Relaxed structures: Pnma Ni2Si(100) on Pnma SrH2(100)

1 cell of Ni2Si(100) on 1 of SrH2(100), with [010] along [010]; the film is strained by +4.2% and +3.6% in the plane and −3.3% along its normal. The learned potential PET-MAD placed the film on the substrate, for up to three pairs of terminations. DFT then relaxed up to 6 Å on each side of the interface, with the rest of the substrate held and the rest of the film rigid, and the same atoms of each slab alone.

The interface (24 H, 20 Ni, 10 Si and 12 Sr atoms), relaxed in r2SCAN+rVV10:
66
Lattice="3.8313 0 0 0 7.2865 0 0 0 43.2" pbc="T T F"
H 2.877 4.979 6.675
H 2.879 0.625 6.949
Sr 0.965 6.364 7.545
Sr 2.877 2.851 7.896
H 0.959 4.082 8.487
H 0.962 1.266 9.132
H 2.877 5.961 9.517
H 2.876 3.109 10.302
Sr 0.961 4.469 10.872
Sr 2.876 0.79 10.963
H 0.96 6.769 11.609
H 0.958 2.345 12.335
H 2.874 4.941 12.673
H 2.874 0.518 13.425
Sr 0.958 6.466 14.018
Sr 2.874 2.823 14.151
H 0.958 4.161 14.743
H 0.958 1.298 15.495
H 2.874 5.988 15.833
H 2.874 3.125 16.584
Sr 0.958 4.463 17.177
Sr 2.874 0.82 17.31
H 0.958 6.769 17.903
H 0.958 2.345 18.654
H 2.874 4.941 18.992
H 2.871 0.54 19.741
Sr 0.955 6.461 20.318
Sr 2.87 2.832 20.463
H 0.953 4.152 21.082
H 0.95 1.217 21.913
H 2.871 6.07 22.04
H 2.863 3.092 22.875
Sr 0.947 4.354 23.555
Sr 2.863 0.811 23.663
H 2.861 5.755 24.252
H 0.947 2.034 24.5
Ni 2.859 5.749 25.764
Ni 0.944 1.953 26.03
Si 0.944 6.855 26.517
Si 2.859 3.167 26.756
Ni 0.943 4.452 26.84
Ni 2.859 0.769 27.255
Ni 2.858 5.545 28.042
Ni 0.942 2.456 28.372
Ni 0.943 7.186 28.908
Si 0.942 4.798 29.123
Si 2.858 1.196 29.469
Ni 2.858 3.548 29.752
Ni 2.859 6.161 30.318
Ni 0.943 1.802 30.743
Ni 0.941 4.373 31.378
Si 0.943 6.75 31.49
Si 2.858 3.106 31.959
Ni 2.858 0.732 32.068
Ni 2.856 5.52 32.659
Ni 0.94 2.428 33.132
Si 0.941 4.877 33.817
Ni 0.941 7.244 33.764
Si 2.857 1.222 34.331
Ni 2.856 3.606 34.303
Ni 2.854 5.996 35.11
Ni 0.938 1.94 35.574
Ni 0.939 4.39 36.011
Si 0.94 6.815 36.139
Si 2.855 3.022 36.48
Ni 2.854 0.707 36.577

The strained slab of Pnma Ni2Si(100) alone (20 Ni and 10 Si atoms), relaxed in r2SCAN+rVV10:
30
Lattice="3.8313 0 0 0 7.2865 0 0 0 24" pbc="T T F"
Ni 2.852 5.809 6.594
Ni 0.937 1.909 6.987
Si 0.937 6.862 7.331
Si 2.852 3.157 7.588
Ni 0.937 4.462 7.642
Ni 2.852 0.743 8.064
Ni 2.852 5.528 8.844
Ni 0.936 2.547 9.252
Ni 0.937 7.209 9.703
Si 0.936 4.839 9.958
Si 2.852 1.242 10.275
Ni 2.851 3.588 10.586
Ni 2.852 6.198 11.126
Ni 0.937 1.778 11.575
Ni 0.935 4.373 12.201
Si 0.937 6.75 12.313
Si 2.851 3.106 12.782
Ni 2.852 0.732 12.89
Ni 2.85 5.52 13.481
Ni 0.933 2.428 13.954
Si 0.935 4.877 14.639
Ni 0.935 7.244 14.586
Ni 2.849 3.606 15.125
Si 2.85 1.222 15.154
Ni 2.848 5.996 15.933
Ni 0.932 1.94 16.396
Ni 0.932 4.39 16.834
Si 0.933 6.815 16.962
Si 2.849 3.022 17.302
Ni 2.848 0.707 17.399

The interface (24 H, 20 Ni, 10 Si and 12 Sr atoms), relaxed in r2SCAN+rVV10:
66
Lattice="3.8313 0 0 0 7.2865 0 0 0 43.2" pbc="T T F"
H 2.877 4.979 6.583
H 2.879 0.625 6.856
Sr 0.965 6.364 7.452
Sr 2.877 2.851 7.804
H 0.959 4.082 8.394
H 0.962 1.266 9.04
H 2.877 5.961 9.424
H 2.876 3.109 10.209
Sr 0.961 4.469 10.779
Sr 2.876 0.79 10.871
H 0.96 6.769 11.516
H 0.958 2.345 12.243
H 2.874 4.941 12.581
H 2.874 0.518 13.332
Sr 0.958 6.466 13.925
Sr 2.874 2.823 14.058
H 0.958 4.161 14.65
H 0.958 1.298 15.402
H 2.874 5.988 15.74
H 2.874 3.125 16.492
Sr 0.958 4.463 17.084
Sr 2.874 0.82 17.218
H 0.958 6.769 17.81
H 0.958 2.345 18.562
H 2.874 4.941 18.9
H 2.875 0.518 19.646
Sr 0.96 6.47 20.243
Sr 2.875 2.825 20.356
H 0.96 4.166 20.933
H 0.962 1.303 21.709
H 2.878 5.976 22.088
H 2.876 3.157 22.765
Sr 0.96 4.41 23.374
Sr 2.881 0.857 23.543
H 0.967 6.684 24.169
H 0.966 2.207 24.534
Ni 0.971 6.679 25.73
Ni 0.97 2.06 26.094
Si 0.972 4.424 26.511
Si 2.886 0.743 26.652
Ni 2.888 5.691 27.051
Ni 2.886 3.172 27.347
Ni 0.97 0.328 27.959
Si 0.971 2.665 28.6
Ni 0.973 5.102 28.659
Si 2.888 6.384 29.173
Ni 2.886 1.426 29.251
Ni 2.888 3.946 29.767
Ni 0.973 6.998 30.336
Ni 0.971 2.22 30.904
Si 0.972 4.597 31.016
Si 2.887 0.953 31.485
Ni 2.888 5.861 31.593
Ni 2.885 3.341 32.145
Ni 0.968 0.307 32.683
Si 0.97 2.744 33.316
Ni 0.973 5.11 33.27
Ni 2.885 1.451 33.88
Si 2.888 6.375 33.861
Ni 2.888 3.97 34.454
Ni 0.97 7.003 35.129
Ni 0.969 2.156 35.503
Si 0.972 4.48 35.92
Si 2.886 0.87 36.104
Ni 2.887 5.782 36.114
Ni 2.885 3.176 36.653

The strained slab of Pnma Ni2Si(100) alone (20 Ni and 10 Si atoms), relaxed in r2SCAN+rVV10:
30
Lattice="3.8313 0 0 0 7.2865 0 0 0 24" pbc="T T F"
Ni 0.977 6.797 6.565
Ni 0.978 2.124 7.115
Si 0.978 4.525 7.098
Si 2.894 0.796 7.211
Ni 2.893 5.766 7.729
Ni 2.894 3.32 8.097
Ni 0.98 0.313 8.766
Ni 0.978 5.053 9.334
Si 0.979 2.672 9.366
Si 2.894 6.373 9.876
Ni 2.894 1.433 9.996
Ni 2.894 3.95 10.512
Ni 0.978 6.922 11.096
Ni 0.977 2.183 11.645
Si 0.978 4.56 11.756
Si 2.893 0.916 12.226
Ni 2.894 5.825 12.334
Ni 2.891 3.304 12.886
Ni 0.974 0.271 13.424
Ni 0.979 5.074 14.011
Si 0.976 2.708 14.056
Ni 2.891 1.415 14.621
Si 2.894 6.338 14.602
Ni 2.894 3.934 15.195
Ni 0.976 6.966 15.87
Ni 0.975 2.12 16.244
Si 0.978 4.444 16.661
Si 2.892 0.834 16.845
Ni 2.893 5.745 16.855
Ni 2.891 3.139 17.393

The interface (24 H, 20 Ni, 10 Si and 12 Sr atoms), relaxed in r2SCAN+rVV10:
66
Lattice="3.8313 0 0 0 7.2865 0 0 0 43.2" pbc="T T F"
H 2.877 4.979 6.655
H 2.879 0.625 6.93
Sr 0.965 6.364 7.525
Sr 2.877 2.851 7.877
H 0.959 4.082 8.467
H 0.962 1.266 9.113
H 2.877 5.961 9.497
H 2.876 3.109 10.282
Sr 2.876 0.79 10.944
Sr 0.961 4.469 10.852
H 0.96 6.769 11.589
H 0.958 2.345 12.316
H 2.874 4.941 12.654
H 2.874 0.518 13.405
Sr 0.958 6.466 13.998
Sr 2.874 2.823 14.131
H 0.958 4.161 14.724
H 0.958 1.298 15.475
H 2.874 5.988 15.813
H 2.874 3.125 16.565
Sr 0.958 4.463 17.157
Sr 2.874 0.82 17.291
H 0.958 6.769 17.883
H 0.958 2.345 18.635
H 2.874 4.941 18.973
H 2.875 0.517 19.724
Sr 0.959 6.45 20.31
Sr 2.875 2.841 20.433
H 0.959 4.161 21.05
H 0.96 1.276 21.731
H 2.876 5.967 22.147
H 2.876 3.16 22.841
Sr 2.876 0.836 23.477
Sr 0.96 4.42 23.545
H 0.961 6.776 24.102
H 0.96 2.161 24.255
Ni 0.961 6.826 25.669
Si 0.961 1.921 25.826
Si 2.876 5.652 26.176
Ni 2.876 3.276 26.341
Ni 2.877 0.799 26.764
Ni 0.961 4.862 27.235
Si 0.96 0.041 27.977
Ni 0.958 2.431 28.037
Si 2.874 3.701 28.54
Ni 2.876 6.084 28.581
Ni 2.874 1.287 29.207
Ni 0.958 4.342 29.677
Ni 0.959 6.865 30.251
Si 0.959 1.931 30.409
Si 2.874 5.596 30.862
Ni 2.874 3.218 30.97
Ni 2.873 0.712 31.585
Ni 0.955 4.997 32.022
Ni 0.961 2.435 32.604
Si 0.958 0.065 32.786
Si 2.875 3.706 33.207
Ni 2.873 6.075 33.4
Ni 2.878 1.389 33.912
Ni 0.957 4.385 34.315
Ni 0.958 6.874 35.03
Si 0.96 1.971 35.476
Ni 2.874 3.28 35.555
Si 2.874 5.666 35.73
Ni 2.874 0.717 36.151
Ni 0.958 4.704 36.565

The strained slab of Pnma Ni2Si(100) alone (20 Ni and 10 Si atoms), relaxed in r2SCAN+rVV10:
30
Lattice="3.8313 0 0 0 7.2865 0 0 0 24" pbc="T T F"
Ni 0.953 6.856 6.641
Si 0.953 1.91 6.726
Si 2.869 5.638 7.013
Ni 2.869 3.216 7.161
Ni 2.869 0.783 7.582
Ni 0.953 4.82 8.018
Si 0.953 0.076 8.875
Ni 0.953 2.449 8.905
Si 2.869 3.739 9.345
Ni 2.869 6.103 9.415
Ni 2.869 1.297 10.026
Ni 0.954 4.362 10.501
Ni 0.953 6.871 11.111
Si 0.953 1.94 11.258
Si 2.868 5.602 11.698
Ni 2.869 3.225 11.806
Ni 2.867 0.718 12.421
Ni 0.95 5.003 12.857
Ni 0.955 2.441 13.439
Si 0.952 0.071 13.621
Si 2.869 3.712 14.042
Ni 2.867 6.081 14.235
Ni 2.873 1.396 14.748
Ni 0.952 4.391 15.151
Ni 0.953 6.88 15.865
Si 0.954 1.977 16.311
Ni 2.869 3.286 16.391
Si 2.869 5.672 16.566
Ni 2.868 0.723 16.987
Ni 0.952 4.71 17.401
